Relaxed structures from a DFT study of an O vacancy near the interface of amorphous Al2O3 on amorphous InGaZnO4

They can include metastable forms and reference structures, such as a clean host or a free molecule. Learned potentials proposed many of the starting structures, and made any amorphous part.

A periodic cell (Al52Ga20In20O157Zn20), relaxed in HSE06:
269
Lattice="11 0 0 0 11 0 0 0 25.6374" pbc="T T T"
O 7.589 9.47 0.202
O 0.282 9.92 0.226
Ga 8.306 3.773 0.311
In 2.589 3.953 0.464
O 5.7 7.188 0.635
Zn 6.956 0.238 0.684
Zn 3.574 0.552 0.687
In 9.417 9.096 1.039
Ga 5.683 5.302 1.067
O 8.969 5.352 1.082
In 3.573 7.514 1.076
O 1.393 7.722 1.116
O 5.859 3.235 1.161
In 10.946 6.154 1.158
O 3.833 5.393 1.267
O 3.034 2.225 1.616
O 9.084 2.703 1.611
Zn 10.992 2.899 1.624
O 3.338 9.81 1.575
O 0.38 0.971 1.726
Zn 1.46 9.656 1.837
O 0.898 4.497 2.178
O 5.791 0.32 2.298
O 8.773 10.607 2.431
O 9.63 7.559 2.509
Ga 5.8 2.134 2.569
O 6.343 5.564 2.862
Zn 8.408 5.834 2.935
Ga 10.332 0.317 3.074
O 4.215 7.685 3.088
Ga 2.792 2.05 3.415
Zn 8.819 2.881 3.514
O 0.371 9.746 3.475
In 4.226 9.885 3.474
O 1.019 6.744 3.708
O 7.145 2.065 3.827
O 4.549 2.7 3.832
Zn 4.935 4.694 3.984
Ga 1.308 4.896 3.955
Ga 10.7 8.005 3.952
O 2.845 0.362 4.066
In 7.312 10.912 4.088
O 9.241 4.571 4.27
Zn 2.82 7.155 4.321
In 5.945 7.319 4.29
O 6.008 9.351 4.291
O 1.582 3.023 4.356
O 10.065 1.469 4.479
O 3.153 5.21 4.574
O 7.828 6.937 4.998
Zn 1.57 10.228 5.024
O 2.949 8.884 5.157
Ga 5.569 2.401 5.479
O 6.097 4.184 5.534
O 8.665 10.082 5.462
Zn 0.03 2.988 5.659
O 10.581 8.166 5.738
O 6.199 0.74 5.769
O 0.772 4.931 5.859
In 8.126 5.043 5.929
O 4.975 6.878 6.148
In 2.668 4.098 6.379
In 9.656 0.538 6.481
O 3.959 2.384 6.512
In 8.576 8.286 6.6
Zn 0.196 6.566 6.695
O 0.731 10.775 6.705
O 9.651 2.592 7.038
In 3.809 8.347 6.997
Zn 2.571 0.981 7.164
O 1.364 2.552 7.198
O 9.308 6.331 7.281
O 3.911 10.475 7.421
Zn 5.557 5.516 7.462
O 1.7 7.681 7.59
In 6.144 10.887 7.63
O 6.823 8.867 7.74
O 7.33 4.551 7.815
Ga 0.732 9.272 7.815
O 8.205 0.518 8.022
O 3.893 4.572 8.008
O 5.944 1.919 8.437
In 7.96 2.638 8.444
Ga 4.324 2.781 8.408
O 10.032 8.939 8.435
In 0.123 2.779 8.842
Zn 8.588 5.607 8.952
O 4.032 8.377 9.1
O 3.198 1.406 9.179
Ga 3.568 10.302 9.312
O 5.792 6.212 9.383
O 1.711 9.839 9.352
O 9.464 3.925 9.534
Zn 2.214 7.538 9.593
In 6.252 8.258 9.68
O 5.339 10.537 9.929
O 10.328 1.185 9.979
O 1.578 3.718 10.039
Ga 10.02 8.038 10.066
In 8.505 10.833 10.068
O 8.396 7.116 10.214
O 4.514 3.347 10.316
O 0.409 6.862 10.309
Ga 4.615 5.211 10.366
Zn 5.787 1.592 10.523
O 7.706 1.91 10.501
Zn 0.639 10.897 10.627
Ga 2.785 2.508 10.793
O 3.02 6.208 10.824
O 10.3 9.461 11.305
In 9.152 2.988 11.44
In 1.058 5.193 11.425
O 1.906 1.014 11.51
O 3.398 9.149 11.803
Zn 7.966 6.382 11.973
O 5.873 8.259 12.048
Zn 5.08 10.179 11.98
O 5.129 5.628 12.138
Ga 4.152 7.271 12.086
O 5.283 1.045 12.316
O 10.868 3.566 12.299
O 8.197 4.595 12.413
O 2.99 3.056 12.674
Ga 10 8.949 13.036
O 8.444 7.873 13.178
Ga 2.015 1.52 13.25
Zn 4.399 4.253 13.316
Ga 2.455 9.111 13.39
O 0.832 5.447 13.544
O 0.704 8.295 13.49
O 8.121 1.992 13.649
O 3.19 7.295 13.61
Ga 6.228 1.701 13.694
Ga 6.752 8.447 13.755
O 6.083 3.534 13.972
Al 7.848 3.987 14.027
O 1.941 10.829 13.991
Al 0.095 3.89 14.066
O 6.507 10.2 14.14
O 0.745 2.221 14.377
Al 0.852 6.872 14.54
O 9.723 10.044 14.5
O 9.484 3.76 14.894
In 9.47 1.086 14.998
O 7.542 5.526 14.995
O 5.86 7.56 15.228
O 3.252 9.14 15.206
O 4.208 5.607 15.335
O 5.5 1.364 15.434
O 10.313 7.158 15.414
Al 3.699 7.403 15.374
O 3.145 3.298 15.754
Al 5.906 5.682 15.79
O 2.03 6.671 15.799
Al 2.132 10.37 15.765
Al 6.347 10.851 15.756
Al 9.99 8.911 15.885
O 0.754 4.192 15.977
Al 8.765 6.441 15.962
Al 1.42 2.468 16.134
Al 2.568 4.966 16.084
O 7.984 0.274 16.319
O 8.352 8.206 16.306
O 2.293 0.979 16.362
Al 4.71 2.7 16.387
O 0.557 9.624 16.383
O 10.602 1.873 16.617
Al 9.876 3.584 16.723
O 5.835 4.071 16.731
O 5.644 9.669 16.825
Al 6.667 8.167 16.924
O 9.025 5.156 17.177
O 8.154 2.813 17.273
O 4.026 7.577 17.312
O 6.755 6.347 17.352
Al 7.35 4.352 17.603
O 2.806 10.121 17.681
Al 7.975 1.164 17.849
Al 4.262 9.232 17.828
O 4.359 1.931 17.928
O 2.583 5.137 17.861
O 1.608 2.587 18.081
Al 1.033 9.559 18.12
Al 2.7 1.047 18.177
Al 2.776 6.815 18.336
O 10.398 3.529 18.529
O 6.541 0.517 18.645
O 1.446 7.92 18.571
Al 10.952 1.787 18.67
Al 1.228 4.287 18.706
O 6.853 8.461 18.707
O 10.294 9.094 18.662
O 0.958 0.208 18.836
O 9.39 0.826 18.829
O 0.203 5.74 18.931
Al 9.533 5.048 19.25
Al 7.284 6.753 19.159
O 7.542 4.735 19.325
Al 10.769 7.433 19.314
O 9.02 6.815 19.354
Al 5.177 1.488 19.471
O 4.616 9.306 19.614
Al 9.534 10.296 19.698
Al 6.437 9.928 19.789
O 3.412 0.862 19.883
O 3.508 6.705 19.953
O 6.002 6.364 20.333
O 1.938 4.231 20.389
O 0.519 1.916 20.457
O 6.045 2.783 20.45
O 8.036 10.163 20.52
Al 1.023 0.196 20.739
Al 4.895 7.736 20.739
Al 6.2 4.604 20.789
O 5.62 0.325 20.873
O 2.109 9.754 20.851
Al 3.813 10.44 20.947
O 9.827 4.694 20.971
O 0.164 7.463 21.038
Al 3.005 5.469 21.092
O 10.488 10.392 21.12
O 6.254 8.755 21.44
Al 1.347 2.988 21.514
O 4.434 4.554 21.639
Al 6.641 1.641 21.823
Al 0.113 5.772 21.847
Al 1.707 8.174 21.793
O 3.661 8.253 21.994
Al 7.624 9.607 22.143
O 1.885 6.28 22.184
O 8.298 2.338 22.255
O 7.226 4.854 22.3
Al 8.903 4.194 22.404
O 1.046 0.478 22.545
O 2.743 2.442 22.51
O 0.493 3.982 22.659
O 3.906 10.926 22.752
Al 4.192 3.353 22.915
Al 10.645 10.251 22.896
O 7.018 0.092 23.004
O 9.094 9.074 22.993
O 5.649 2.38 23.122
O 9.823 5.937 23.102
Al 2.516 0.844 23.319
O 0.805 8.869 23.282
O 5.061 6.449 23.567
Al 4.173 7.912 23.632
Al 6.604 5.759 23.704
Al 5.383 10.832 23.739
Al 9.304 7.461 23.765
Al 8.732 1.733 23.879
O 10.024 0.541 24.18
O 9.334 3.549 24.202
O 7.604 7.163 24.183
O 5.39 9.124 24.233
Al 0.114 3.94 24.341
O 4.095 3.477 24.673
O 2.854 8.042 24.759
O 2.169 0.536 24.972
Al 5.741 2.639 25.02
Al 1.066 8.401 25.017
O 6.711 4.615 25.091
O 5.214 0.814 25.215
O 7.526 1.958 25.177
O 1.005 5.146 25.226
O 10.286 7.673 25.224
Al 6.574 8.213 25.191
O 0.596 2.578 25.336
Al 0.463 0.751 25.503

A periodic cell (Al104Ga40In40O315Zn40, charge +2), relaxed in HSE06:
539
Lattice="11 11 0 -11 11 0 0 0 25.6374" pbc="T T T"
O -3.421 9.463 0.216
O 7.573 9.471 0.222
O 0.257 9.906 0.23
O 0.265 20.92 0.244
Ga -2.697 3.769 0.305
Ga -2.699 14.749 0.299
In 2.585 3.948 0.482
In 2.595 14.962 0.478
O -5.301 7.2 0.636
O 5.693 7.2 0.646
Zn -4.083 11.226 0.648
Zn 6.92 11.239 0.646
Zn -7.462 11.541 0.657
Zn 3.546 11.551 0.662
In -1.596 9.066 1.049
In -1.595 20.086 1.044
Ga -5.309 5.319 1.068
O -2.024 5.342 1.087
In -0.05 6.136 1.147
In -7.417 7.526 1.054
In 3.569 7.512 1.061
O 1.385 7.709 1.12
Ga -5.315 16.312 1.056
O -2.008 16.319 1.071
In -0.041 17.143 1.148
O 1.397 18.717 1.114
O -5.158 14.217 1.166
O 5.855 14.237 1.169
O 3.835 5.39 1.291
O 3.839 16.406 1.287
O -1.921 2.697 1.615
Zn -0.013 2.898 1.619
O -7.662 9.814 1.585
O 3.336 9.813 1.572
O -7.94 13.205 1.63
O 3.064 13.222 1.622
O -1.921 13.673 1.605
Zn -0.011 13.889 1.607
O 0.395 0.971 1.735
O 0.396 11.959 1.72
Zn -9.539 9.643 1.83
Zn 1.459 9.643 1.818
O 0.914 4.486 2.192
O 0.913 15.472 2.187
O -5.179 11.276 2.33
O 5.818 11.297 2.319
O -1.345 7.545 2.542
O -2.204 10.566 2.476
O 8.805 10.575 2.482
O -1.354 18.538 2.51
Ga -5.202 13.101 2.557
Ga 5.816 13.117 2.558
O -4.628 16.564 2.848
O -4.624 5.583 2.866
Zn -2.561 5.812 2.94
Zn -2.562 16.807 2.908
O -6.712 7.709 3.075
O 4.267 7.704 3.072
Ga -0.638 11.297 3.061
Ga 10.369 11.3 3.086
In 4.282 9.888 3.439
Ga -8.171 13.005 3.423
Ga 2.854 13.037 3.417
Zn -2.155 2.868 3.518
O 0.407 9.736 3.492
In -6.737 9.877 3.468
Zn -2.173 13.864 3.499
O 0.4 20.723 3.491
O 1.044 17.714 3.7
O 1.056 6.729 3.754
O -3.856 13.056 3.822
O 7.156 13.061 3.825
O -6.415 13.656 3.869
O 4.605 13.684 3.868
Zn -6.034 15.67 3.94
Ga -0.272 18.978 3.944
Ga 1.351 4.877 3.968
Ga -0.257 7.997 3.974
Zn 4.999 15.683 3.98
Ga 1.347 15.875 3.959
In -3.643 10.901 4.107
In 7.377 10.909 4.12
O -8.105 11.337 4.135
O 2.929 11.364 4.104
Zn 2.857 18.127 4.236
O -1.713 4.556 4.275
Zn 2.876 7.131 4.294
In -5.006 7.331 4.308
In 5.996 7.328 4.254
O -1.72 15.547 4.257
O 1.651 3.003 4.37
O -4.997 9.388 4.441
O 6.025 9.384 4.392
O 1.662 14.011 4.375
O -0.887 1.461 4.491
O -0.891 12.458 4.47
O 3.203 5.185 4.574
O 3.209 16.198 4.562
O -3.124 6.908 5.026
Zn -9.403 10.163 5.033
Zn 1.633 10.221 4.999
O -3.123 17.926 4.975
O -8.049 8.809 5.149
O 2.977 8.857 5.139
O -2.289 10.042 5.485
O 8.745 10.087 5.5
Ga -5.321 13.393 5.483
Ga 5.713 13.401 5.479
O -4.88 15.209 5.513
O 6.166 15.204 5.542
Zn 0.116 13.963 5.645
Zn 0.109 2.959 5.661
O -0.393 19.114 5.739
O -0.37 8.15 5.783
O 0.845 4.887 5.881
O -4.446 11.87 5.937
O 6.552 11.862 5.928
O 0.837 15.904 5.88
In -2.82 16.035 5.907
In -2.787 5.004 5.958
O 5.053 6.853 6.111
O -5.928 6.837 6.171
In 2.788 15.041 6.345
In 2.778 4.001 6.355
In -1.241 11.512 6.421
In 9.763 11.548 6.494
In -2.377 19.251 6.546
In -2.376 8.218 6.579
O -6.878 13.282 6.586
O 4.135 13.327 6.566
Zn 0.271 6.519 6.686
O -10.174 10.73 6.738
O 0.813 10.749 6.697
Zn 0.228 17.529 6.701
In 3.901 8.334 6.924
O -1.284 2.609 7.041
In -7.192 8.236 6.958
O -1.248 13.553 7.041
Zn -8.29 11.907 7.117
Zn 2.732 11.947 7.134
O 1.477 2.521 7.187
O 1.495 13.543 7.183
O -6.856 10.324 7.335
O 4.146 10.431 7.336
Zn -5.424 16.376 7.342
O -1.675 17.318 7.337
Zn -5.373 5.408 7.44
O -1.606 6.312 7.359
O 1.742 7.652 7.579
In -4.693 10.764 7.634
O 1.687 18.664 7.629
In 6.36 10.843 7.679
O -3.605 15.4 7.739
O -3.579 4.473 7.82
O 7.021 8.835 7.791
Ga 0.812 9.252 7.796
O -3.932 8.797 7.889
Ga 0.793 20.291 7.919
O 3.967 4.454 8.009
O 3.962 15.501 8.003
O -2.617 11.411 8.074
O 8.428 11.433 8.156
In -2.952 13.534 8.407
In 8.097 13.583 8.516
Ga 4.426 13.717 8.494
O -0.856 9.083 8.628
O 6.09 12.899 8.636
Ga -6.612 13.673 8.553
O -0.907 20.06 8.617
O -4.937 12.833 8.656
In 0.253 3.025 8.811
In 0.223 13.963 8.766
Zn -2.549 16.545 8.95
Zn -2.384 5.522 9.01
O 4.194 8.343 9.023
O -6.878 8.247 9.075
O -7.683 12.119 9.106
O 3.301 12.224 9.146
O 5.897 6.083 9.244
Ga -7.158 10.155 9.223
Ga 3.862 10.251 9.225
O 1.955 9.731 9.264
O -5.128 6.091 9.384
O -9.071 9.735 9.378
Zn 2.279 7.581 9.54
O -0.046 1.108 9.563
O -1.535 3.81 9.64
In 6.27 8.126 9.607
O -0.126 12.116 9.622
O -1.59 14.825 9.558
Zn 2.189 18.537 9.601
In -4.768 8.107 9.703
O -5.343 10.307 9.841
O 5.673 10.403 9.837
In -1.706 10.869 9.845
O 1.678 3.881 10.034
In 9.351 10.943 9.988
Ga -0.931 7.958 10.136
Zn -9.35 11.509 10.135
O 1.617 14.791 10.097
Ga -1.093 18.908 10.096
O -2.565 7.073 10.243
Zn 1.474 11.306 10.177
O -2.751 18.067 10.191
Ga 4.682 5.249 10.331
O 4.509 14.402 10.339
O 0.346 17.838 10.327
O 0.532 6.955 10.414
O -6.486 14.387 10.374
Ga 4.616 16.253 10.405
Zn -4.872 12.191 10.53
Zn 6.138 12.296 10.546
O -2.895 12.479 10.586
O 8.09 12.538 10.585
O 3.221 6.398 10.745
O 2.994 17.262 10.825
Ga 2.909 13.773 11.012
Ga 2.863 3.002 11.213
O -1.165 9.463 11.302
O -1.305 20.36 11.275
In -1.937 14.033 11.533
In 1.016 16.233 11.497
In 1.23 5.327 11.605
O 2.187 12.206 11.607
O -8.795 12.378 11.725
In -1.77 2.83 11.751
O 3.433 9.344 11.799
O 5.92 8.415 11.946
O -7.602 9.255 11.871
O 5.429 5.872 12.011
Zn -2.905 6.323 12.03
Ga 4.23 7.472 11.97
O -5.135 8.292 12.017
Zn -3.546 17.34 11.954
Ga -6.888 7.363 12.08
O -5.654 12.093 12.249
O 5.273 12.204 12.241
O 5.079 16.73 12.156
O -0.047 3.728 12.273
Zn 5.094 10.294 12.275
O -0.167 14.547 12.314
O -2.892 4.52 12.387
Zn -5.971 10.21 12.382
O -2.855 15.623 12.422
O 2.868 4.247 12.537
O -0.845 1.068 12.77
O 2.914 14.3 12.842
Ga 0.972 1.238 13.074
Ga -1.104 9.019 13.101
Ga -1.222 19.909 13.066
O -2.587 7.844 13.23
O -2.714 18.742 13.211
Ga -8.737 9.097 13.343
O 0.518 19.214 13.333
Zn 4.44 4.782 13.44
Ga 2.43 9.187 13.365
Ga 2.012 12.642 13.352
O 3.305 7.396 13.521
O 0.642 8.421 13.485
Zn 4.227 15.595 13.505
O 0.548 5.691 13.604
O -2.989 13.079 13.649
O 0.747 16.451 13.577
O 3.08 18.307 13.568
Ga -4.898 12.888 13.673
Ga 5.984 13.002 13.699
O 7.831 13.176 13.738
Ga -4.297 8.362 13.768
Ga 6.689 8.433 13.781
O -9.482 10.708 13.945
O -5.009 14.691 13.946
O 1.917 10.915 13.98
Al 0.102 4.033 14.067
Al -3.227 4.055 14.062
O -4.676 10.132 14.085
O 6.255 10.18 14.059
O 5.915 14.797 14.091
Al 0.015 14.91 14.094
Al -3.218 15.06 14.052
O 1.041 2.537 14.309
O 0.674 13.263 14.418
O -1.39 10.119 14.542
Al 0.715 17.902 14.53
Al 0.704 7.036 14.641
O 9.505 9.914 14.558
O -1.539 3.83 14.824
In 9.33 12.046 14.775
O -1.594 14.772 14.913
O -3.496 5.612 14.994
In -1.634 12.174 15.017
O -3.533 16.561 15.038
O -7.87 9.206 15.114
O -5.264 7.56 15.205
O 3.173 9.194 15.178
O 4.185 5.67 15.307
Al 3.686 7.477 15.336
O 5.788 7.603 15.253
O 4.099 16.655 15.334
Al -7.404 7.467 15.351
O -5.565 12.419 15.376
O 5.296 12.429 15.369
O -0.777 18.165 15.453
O -0.768 7.308 15.573
O 2.02 6.745 15.727
Al -9.027 10.401 15.696
Al -4.757 10.874 15.693
Al 6.186 10.917 15.667
O 3.127 3.382 15.823
Al -5.165 5.672 15.759
Al 2.069 10.435 15.753
O 3.032 14.367 15.794
O 1.927 17.733 15.766
Al -5.145 16.718 15.871
O 0.714 4.274 16.024
Al -2.328 6.519 16.034
Al -1.141 9.041 16.01
O 0.646 15.236 16.019
Al -2.319 17.463 16.008
Al -1.111 19.906 15.961
Al 1.435 2.519 16.059
Al 2.491 5.025 16.077
Al 2.437 16.03 16.103
O 7.824 11.332 16.193
Al 1.338 13.514 16.182
O -2.799 8.299 16.286
O -3.126 11.302 16.284
O -8.746 11.988 16.3
O -0.457 1.881 16.422
O 0.494 9.719 16.366
O 2.241 12.036 16.369
Al -6.351 13.731 16.4
Al 4.597 13.764 16.41
O -2.734 19.204 16.376
O 0.472 20.613 16.385
Al -1.172 3.574 16.64
O -0.47 12.905 16.636
O -5.457 9.711 16.791
O 5.568 9.733 16.803
Al -1.188 14.616 16.758
O -5.22 15.095 16.759
O 5.747 15.112 16.764
Al -4.463 8.194 16.922
Al 6.581 8.221 16.95
O -2.037 5.159 17.16
O 8.087 13.828 17.215
O -2.061 16.168 17.208
O -4.295 6.382 17.323
O -7.056 7.63 17.287
O 3.982 7.633 17.299
O -2.914 13.813 17.283
O -4.332 17.386 17.395
Al -3.702 4.352 17.592
Al -3.711 15.343 17.646
O -8.273 10.141 17.668
O 2.751 10.165 17.669
O 2.539 5.201 17.847
Al -6.812 9.281 17.835
Al 4.209 9.286 17.835
Al -3.104 12.161 17.845
Al 7.91 12.167 17.753
O -6.684 12.912 17.912
O 4.297 12.967 17.938
O 2.494 16.193 17.867
O 1.552 2.585 18.036
Al 0.986 9.6 18.093
Al -8.359 12.047 18.133
O 1.536 13.62 18.104
Al 0.975 20.567 18.11
Al 2.642 12.084 18.19
Al 2.737 6.866 18.332
Al 2.729 17.858 18.356
O -0.66 3.521 18.465
O 1.387 7.957 18.536
Al -0.097 1.796 18.628
Al 1.174 4.302 18.64
O -0.789 9.116 18.567
O 6.497 11.552 18.63
O -0.678 14.548 18.559
O 1.388 18.941 18.599
O -0.778 20.097 18.64
O -4.246 8.476 18.699
O 6.774 8.504 18.721
O -4.522 11.515 18.653
O 9.338 11.821 18.728
Al -0.119 12.809 18.696
Al 1.156 15.324 18.727
O -10.111 11.214 18.817
O 0.897 11.229 18.84
O -1.675 11.828 18.812
O 0.146 5.751 18.886
O 0.122 16.763 18.944
Al -3.773 6.769 19.138
Al -1.519 5.054 19.192
Al -3.783 17.795 19.176
O -3.514 4.757 19.305
O -2.033 6.84 19.294
Al -0.285 7.443 19.262
Al -1.541 16.072 19.282
Al -0.298 18.455 19.334
O -3.517 15.746 19.355
O -2.052 17.84 19.386
Al -5.889 12.497 19.474
Al 5.142 12.524 19.468
O -6.447 9.331 19.616
O 4.559 9.347 19.618
Al -1.515 10.296 19.674
Al 9.483 10.328 19.665
Al -4.621 9.944 19.793
Al 6.388 9.977 19.789
O 3.46 6.742 19.945
O -7.653 11.873 19.87
O 3.358 11.897 19.889
O 3.478 17.719 19.953
O 1.888 4.244 20.344
O -5.033 6.384 20.338
O 0.462 1.931 20.424
O 5.95 6.389 20.355
O -5.016 13.799 20.448
O 1.896 15.253 20.392
O -3.007 10.157 20.504
O 7.993 10.202 20.509
O 0.465 12.926 20.474
O 6.01 13.809 20.453
Al -6.144 7.755 20.734
Al 4.848 7.769 20.738
Al -10.026 11.215 20.714
Al 0.98 11.202 20.736
O 2.076 9.766 20.846
Al -4.851 15.624 20.801
Al 6.17 15.625 20.787
O -1.221 4.718 20.924
O -8.944 9.767 20.85
Al -7.247 10.456 20.943
Al 3.77 10.476 20.941
O -5.433 11.343 20.88
O 5.577 11.36 20.868
O 0.121 7.485 20.987
O -1.216 15.707 20.991
Al 2.954 5.479 21.06
O -0.55 10.378 21.094
Al 2.97 16.486 21.098
O 0.11 18.478 21.055
O -0.563 21.41 21.095
O -4.796 8.778 21.44
O 6.207 8.791 21.44
Al 1.299 3.003 21.475
Al 1.315 14.001 21.513
O 4.382 4.577 21.64
O 4.395 15.571 21.649
Al 0.062 5.79 21.794
Al 1.668 8.176 21.769
Al -4.406 12.659 21.812
Al 6.616 12.665 21.817
Al 1.664 19.189 21.791
Al 0.075 16.783 21.861
O 3.618 8.247 22.002
O -7.377 8.268 21.991
O 1.826 6.283 22.15
Al -3.411 9.615 22.134
Al 7.596 9.626 22.13
O -2.746 13.347 22.248
O 1.848 17.302 22.183
O -3.798 4.861 22.297
O 8.278 13.353 22.251
O -3.818 15.859 22.313
Al -2.109 4.21 22.383
Al -2.141 15.197 22.414
O -10.003 11.502 22.523
O 1.003 11.469 22.542
O 2.707 13.446 22.513
O -8.308 13.468 22.5
O 0.425 3.976 22.628
O -7.139 10.94 22.75
O 3.873 10.934 22.748
O 0.475 14.998 22.662
Al -0.394 10.239 22.878
Al -6.853 14.368 22.914
Al 4.16 14.359 22.916
Al -0.391 21.265 22.874
O -1.942 9.076 22.983
O 9.061 9.085 22.986
O -4.007 11.106 22.998
O 6.991 11.109 22.997
O -1.208 5.946 23.07
O -5.396 13.385 23.123
O 5.623 13.392 23.125
O -1.206 16.939 23.124
O 0.763 8.854 23.27
Al 2.475 11.843 23.309
Al -8.534 11.863 23.299
O 0.774 19.892 23.283
O -5.957 6.469 23.581
O 5.034 6.46 23.609
Al -6.848 7.93 23.62
Al 4.148 7.924 23.632
Al -4.416 5.764 23.7
Al -5.652 10.847 23.718
Al 5.356 10.845 23.724
Al -4.42 16.771 23.716
Al -1.715 7.463 23.752
Al -1.717 18.474 23.764
Al -2.307 12.715 23.86
Al 8.714 12.744 23.872
O -1.682 3.557 24.208
O -3.412 7.165 24.181
O -5.627 9.14 24.229
O 5.364 9.14 24.238
O -1.012 11.527 24.174
O 9.999 11.543 24.185
O -1.688 14.536 24.196
O -3.416 18.174 24.19
Al 0.105 3.931 24.324
Al 0.095 14.932 24.34
O -6.933 14.478 24.679
O 4.077 14.484 24.678
O 2.828 8.052 24.761
O 2.837 19.065 24.755
Al 1.04 8.393 25.006
O -8.864 11.534 24.955
O 2.139 11.524 24.963
Al -5.287 13.639 25.018
Al 5.727 13.654 25.017
Al 1.048 19.414 25.011
O -4.303 4.624 25.098
O -4.303 15.621 25.106
O 1.004 5.129 25.221
O -0.732 7.658 25.221
Al -4.441 8.221 25.176
Al 6.553 8.226 25.188
O -5.806 11.808 25.218
O 5.197 11.82 25.215
O -3.5 12.956 25.171
O 7.509 12.964 25.176
O 1.004 16.126 25.232
O -0.726 18.677 25.226
O 0.579 2.575 25.337
O 0.566 13.562 25.329
Al 0.436 0.748 25.499
Al 0.431 11.738 25.487
